Relaxed structures: Fm-3m CaS(100) on Pm-3m Na3OCl(100)

5 cells of CaS(100) on 4 of Na3OCl(100), with [031] along [010]; the film is strained by −1.4% and −1.4% in the plane and +0.7% along its normal. The learned potential PET-MAD placed the film on the substrate, for up to three pairs of terminations. DFT then relaxed up to 6 Å on each side of the interface, with the rest of the substrate held and the rest of the film rigid, and the same atoms of each slab alone.

The interface (35 Ca, 20 Cl, 60 Na, 20 O and 35 S atoms), relaxed in r2SCAN+rVV10:
170
Lattice="8.8654 0 0 0 8.8654 0 0 0 53.76" pbc="T T F"
Na 2.217 2.217 7.08
Na 6.649 2.217 7.08
Na 2.217 6.65 7.08
Na 6.649 6.65 7.08
Cl 4.425 0.002 7.186
Cl 8.857 0.002 7.186
Cl 4.425 4.435 7.186
Cl 8.857 4.435 7.186
Na 2.204 0.002 9.277
Na 6.637 0.002 9.277
O 2.216 2.218 9.257
Na 4.432 2.222 9.271
O 6.648 2.218 9.257
Na 8.864 2.222 9.271
Na 2.204 4.434 9.277
Na 6.637 4.434 9.277
O 2.216 6.651 9.257
Na 4.432 6.655 9.271
O 6.648 6.651 9.257
Na 8.864 6.655 9.271
Cl 4.429 0.008 11.482
Cl 8.862 0.008 11.482
Na 2.211 2.21 11.476
Na 6.644 2.21 11.476
Cl 4.429 4.44 11.482
Cl 8.862 4.44 11.482
Na 2.211 6.643 11.476
Na 6.644 6.643 11.476
Na 2.216 0 13.69
Na 6.649 0 13.69
Na 0 2.216 13.69
O 2.216 2.216 13.69
Na 4.433 2.216 13.69
O 6.649 2.216 13.69
Na 2.216 4.433 13.69
Na 6.649 4.433 13.69
Na 0 6.649 13.69
O 2.216 6.649 13.69
Na 4.433 6.649 13.69
O 6.649 6.649 13.69
Cl 0 0 15.906
Cl 4.433 0 15.906
Na 2.216 2.216 15.906
Na 6.649 2.216 15.906
Cl 0 4.433 15.906
Cl 4.433 4.433 15.906
Na 2.216 6.649 15.906
Na 6.649 6.649 15.906
Na 2.216 0 18.122
Na 6.649 0 18.122
Na 0 2.216 18.122
O 2.216 2.216 18.122
Na 4.433 2.216 18.122
O 6.649 2.216 18.122
Na 2.216 4.433 18.122
Na 6.649 4.433 18.122
Na 0 6.649 18.122
O 2.216 6.649 18.122
Na 4.433 6.649 18.122
O 6.649 6.649 18.122
Cl 0 0 20.339
Cl 4.433 0 20.339
Na 2.216 2.216 20.339
Na 6.649 2.216 20.339
Cl 0 4.433 20.339
Cl 4.433 4.433 20.339
Na 2.216 6.649 20.339
Na 6.649 6.649 20.339
Na 2.216 0 22.555
Na 6.649 0 22.555
Na 0 2.216 22.555
O 2.216 2.216 22.555
Na 4.433 2.216 22.555
O 6.649 2.216 22.555
Na 2.216 4.433 22.555
Na 6.649 4.433 22.555
Na 0 6.649 22.555
O 2.216 6.649 22.555
Na 4.433 6.649 22.555
O 6.649 6.649 22.555
Cl 8.856 4.441 24.542
Cl 4.426 8.842 24.599
Cl 4.427 4.436 24.679
Na 2.424 1.932 24.776
Na 6.944 2.441 24.77
Na 1.923 6.42 24.769
Na 6.471 6.915 24.771
Cl 0.018 0.003 24.927
Na 4.05 6.685 26.835
Na 4.844 2.143 26.887
Na 2.681 4.104 26.864
Na 6.21 4.737 26.858
Na 6.819 0.261 27.045
O 2.668 1.885 27.02
Na 0.363 2.452 27.012
O 7.001 2.673 27.012
O 1.889 6.17 27.012
Na 8.525 6.383 27.013
O 6.221 6.957 27.014
Na 2.083 8.578 27.049
S 4.442 4.421 29.081
Ca 1.825 5.521 29.347
Ca 3.324 1.812 29.375
Ca 7.059 3.327 29.35
Ca 5.552 7.032 29.36
S 6.154 0.793 29.596
S 0.798 2.69 29.638
S 8.081 6.156 29.636
S 2.72 8.054 29.604
Ca 0.006 8.855 29.913
Ca 6.152 0.87 32.414
S 3.525 1.801 32.359
Ca 0.88 2.709 32.427
S 7.057 3.512 32.36
Ca 4.438 4.425 32.366
S 1.818 5.335 32.361
Ca 7.994 6.138 32.426
S 5.35 7.047 32.357
Ca 2.722 7.976 32.417
S 0.004 8.857 32.516
S 6.211 0.877 35.252
Ca 3.551 1.764 35.252
S 0.891 2.65 35.252
Ca 7.097 3.537 35.252
S 4.438 4.423 35.252
Ca 1.778 5.31 35.252
S 7.984 6.197 35.252
Ca 5.324 7.083 35.252
S 2.664 7.97 35.252
Ca 0.005 8.856 35.252
Ca 6.211 0.877 38.114
S 3.551 1.764 38.114
Ca 0.891 2.65 38.114
S 7.097 3.537 38.114
Ca 4.438 4.423 38.114
S 1.778 5.31 38.114
Ca 7.984 6.197 38.114
S 5.324 7.083 38.114
Ca 2.664 7.97 38.114
S 0.005 8.856 38.114
S 6.211 0.877 40.977
Ca 3.551 1.764 40.977
S 0.891 2.65 40.977
Ca 7.097 3.537 40.977
S 4.438 4.423 40.977
Ca 1.778 5.31 40.977
S 7.984 6.197 40.977
Ca 5.324 7.083 40.977
S 2.664 7.97 40.977
Ca 0.005 8.856 40.977
Ca 6.213 0.875 43.846
S 3.552 1.762 43.811
Ca 0.894 2.648 43.846
S 7.098 3.535 43.811
Ca 4.44 4.421 43.846
S 1.779 5.308 43.811
Ca 7.986 6.194 43.846
S 5.325 7.082 43.811
Ca 2.667 7.967 43.846
S 0.006 8.855 43.811
Ca 3.556 1.76 46.619
Ca 7.103 3.533 46.619
Ca 1.783 5.306 46.619
Ca 5.329 7.079 46.619
Ca 0.01 8.852 46.619
S 6.216 0.874 46.701
S 0.896 2.647 46.701
S 4.443 4.42 46.701
S 7.989 6.194 46.701
S 2.67 7.967 46.701

The strained slab of Fm-3m CaS(100) alone (35 Ca and 35 S atoms), relaxed in r2SCAN+rVV10:
70
Lattice="8.8654 0 0 0 8.8654 0 0 0 30.24" pbc="T T F"
S 6.209 0.879 6.531
S 0.89 2.652 6.531
S 4.436 4.426 6.531
S 7.982 6.199 6.531
S 2.663 7.972 6.531
Ca 3.55 1.766 6.626
Ca 7.096 3.539 6.626
Ca 1.777 5.312 6.626
Ca 5.323 7.085 6.626
Ca 0.004 8.858 6.626
Ca 6.208 0.88 9.396
S 3.548 1.767 9.417
Ca 0.889 2.653 9.396
S 7.095 3.54 9.417
Ca 4.435 4.426 9.395
S 1.775 5.313 9.417
Ca 7.981 6.199 9.395
S 5.321 7.086 9.417
Ca 2.662 7.973 9.395
S 0.002 8.859 9.417
S 6.207 0.882 12.258
Ca 3.547 1.769 12.258
S 0.887 2.655 12.258
Ca 7.093 3.542 12.258
S 4.433 4.428 12.258
Ca 1.774 5.315 12.258
S 7.98 6.201 12.258
Ca 5.32 7.088 12.258
S 2.66 7.974 12.258
Ca 0.001 8.861 12.258
Ca 6.207 0.882 15.12
S 3.547 1.769 15.12
Ca 0.887 2.655 15.12
S 7.093 3.542 15.12
Ca 4.433 4.428 15.12
S 1.774 5.315 15.12
Ca 7.98 6.201 15.12
S 5.32 7.088 15.12
Ca 2.66 7.974 15.12
S 0.001 8.861 15.12
S 6.207 0.882 17.983
Ca 3.547 1.769 17.983
S 0.887 2.655 17.983
Ca 7.093 3.542 17.983
S 4.433 4.428 17.983
Ca 1.774 5.315 17.983
S 7.98 6.201 17.983
Ca 5.32 7.088 17.983
S 2.66 7.974 17.983
Ca 0.001 8.861 17.983
S 3.548 1.767 20.817
S 7.094 3.54 20.817
S 1.775 5.313 20.817
S 5.321 7.086 20.817
S 0.002 8.859 20.817
Ca 6.209 0.88 20.852
Ca 0.89 2.653 20.852
Ca 4.436 4.426 20.852
Ca 7.982 6.199 20.852
Ca 2.663 7.972 20.852
Ca 3.552 1.765 23.625
Ca 7.098 3.538 23.625
Ca 1.779 5.311 23.625
Ca 5.325 7.084 23.625
Ca 0.006 8.857 23.625
S 6.212 0.879 23.707
S 0.892 2.652 23.707
S 4.439 4.425 23.707
S 7.985 6.198 23.707
S 2.665 7.971 23.707

The interface (35 Ca, 20 Cl, 60 Na, 20 O and 35 S atoms), relaxed in r2SCAN+rVV10:
170
Lattice="8.8654 0 0 0 8.8654 0 0 0 53.76" pbc="T T F"
Na 2.219 0 6.907
Na 6.651 0 6.907
Na 0.001 2.216 6.91
O 2.213 2.216 6.945
Na 4.433 2.216 6.91
O 6.645 2.216 6.945
Na 2.219 4.433 6.907
Na 6.651 4.433 6.907
Na 0.001 6.649 6.91
O 2.213 6.649 6.945
Na 4.433 6.649 6.91
O 6.645 6.649 6.945
Cl 4.425 0.006 9.108
Cl 8.858 0.006 9.108
Cl 4.425 4.439 9.108
Cl 8.858 4.439 9.108
Na 2.211 2.211 9.157
Na 6.644 2.211 9.157
Na 2.211 6.644 9.157
Na 6.644 6.644 9.157
Na 2.216 0 11.376
Na 6.649 0 11.376
Na 0 2.216 11.376
O 2.216 2.216 11.376
Na 4.433 2.216 11.376
O 6.649 2.216 11.376
Na 2.216 4.433 11.376
Na 6.649 4.433 11.376
Na 0 6.649 11.376
O 2.216 6.649 11.376
Na 4.433 6.649 11.376
O 6.649 6.649 11.376
Cl 0 0 13.592
Cl 4.433 0 13.592
Na 2.216 2.216 13.592
Na 6.649 2.216 13.592
Cl 0 4.433 13.592
Cl 4.433 4.433 13.592
Na 2.216 6.649 13.592
Na 6.649 6.649 13.592
Na 2.216 0 15.809
Na 6.649 0 15.809
Na 0 2.216 15.809
O 2.216 2.216 15.809
Na 4.433 2.216 15.809
O 6.649 2.216 15.809
Na 2.216 4.433 15.809
Na 6.649 4.433 15.809
Na 0 6.649 15.809
O 2.216 6.649 15.809
Na 4.433 6.649 15.809
O 6.649 6.649 15.809
Cl 0 0 18.025
Cl 4.433 0 18.025
Na 2.216 2.216 18.025
Na 6.649 2.216 18.025
Cl 0 4.433 18.025
Cl 4.433 4.433 18.025
Na 2.216 6.649 18.025
Na 6.649 6.649 18.025
Na 2.216 0 20.241
Na 6.649 0 20.241
Na 0 2.216 20.241
O 2.216 2.216 20.241
Na 4.433 2.216 20.241
O 6.649 2.216 20.241
Na 2.216 4.433 20.241
Na 6.649 4.433 20.241
Na 0 6.649 20.241
O 2.216 6.649 20.241
Na 4.433 6.649 20.241
O 6.649 6.649 20.241
Cl 0.036 4.411 22.345
Cl 4.402 4.499 22.357
Cl 0.017 8.801 22.437
Cl 4.374 8.837 22.446
Na 6.657 2.064 22.455
Na 2.333 2.295 22.466
Na 2.251 6.714 22.488
Na 6.497 6.68 22.461
Na 8.798 6.22 24.423
Na 6.335 4.326 24.543
O 6.733 2.141 24.634
Na 0.058 2.534 24.596
Na 1.907 0.118 24.657
O 2.301 2.33 24.681
Na 2.691 4.533 24.67
O 6.599 6.547 24.671
O 2.133 6.726 24.801
Na 4.396 7.092 24.828
Na 7.055 8.78 24.837
Na 4.512 1.859 24.884
Cl 4.575 3.912 26.814
Cl 8.592 4.533 26.783
Cl 0.34 0.62 26.876
Na 6.877 2.187 26.895
Na 2.094 2.716 26.908
Na 6.335 6.162 26.9
Na 1.276 6.906 26.909
Cl 5.304 8.702 26.943
S 7.145 2.098 29.72
Ca 4.518 3.005 29.735
S 1.889 3.818 29.679
Ca 8.117 4.703 29.747
S 5.464 5.681 29.731
S 0.115 7.315 29.672
Ca 6.214 8.347 29.716
S 3.541 0.328 29.818
Ca 0.911 1.116 29.766
Ca 2.807 6.505 29.948
Ca 3.619 0.326 32.6
S 0.94 1.177 32.591
Ca 7.161 2.08 32.585
S 4.518 2.985 32.581
Ca 1.857 3.82 32.58
S 8.079 4.725 32.583
Ca 5.435 5.631 32.589
S 2.746 6.495 32.64
Ca 0.068 7.384 32.574
S 6.286 8.293 32.572
S 3.627 0.302 35.439
Ca 0.968 1.189 35.439
S 7.174 2.075 35.439
Ca 4.514 2.962 35.439
S 1.854 3.848 35.439
Ca 8.06 4.735 35.439
S 5.401 5.621 35.439
Ca 2.741 6.508 35.439
S 0.081 7.394 35.439
Ca 6.287 8.281 35.439
Ca 3.627 0.302 38.302
S 0.968 1.189 38.302
Ca 7.174 2.075 38.302
S 4.514 2.962 38.302
Ca 1.854 3.848 38.302
S 8.06 4.735 38.302
Ca 5.401 5.621 38.302
S 2.741 6.508 38.302
Ca 0.081 7.394 38.302
S 6.287 8.281 38.302
S 3.627 0.302 41.164
Ca 0.968 1.189 41.164
S 7.174 2.075 41.164
Ca 4.514 2.962 41.164
S 1.854 3.848 41.164
Ca 8.06 4.735 41.164
S 5.401 5.621 41.164
Ca 2.741 6.508 41.164
S 0.081 7.394 41.164
Ca 6.287 8.281 41.164
Ca 3.63 0.3 44.033
S 0.969 1.187 43.998
Ca 7.176 2.073 44.033
S 4.515 2.96 43.998
Ca 1.857 3.846 44.033
S 8.062 4.733 43.998
Ca 5.403 5.619 44.033
S 2.742 6.506 43.998
Ca 0.084 7.392 44.033
S 6.288 8.279 43.998
Ca 0.973 1.185 46.806
Ca 4.519 2.958 46.806
Ca 8.066 4.731 46.806
Ca 2.746 6.504 46.806
Ca 6.292 8.277 46.806
S 3.632 0.299 46.889
S 7.179 2.072 46.889
S 1.859 3.845 46.889
S 5.406 5.618 46.889
S 0.086 7.391 46.889
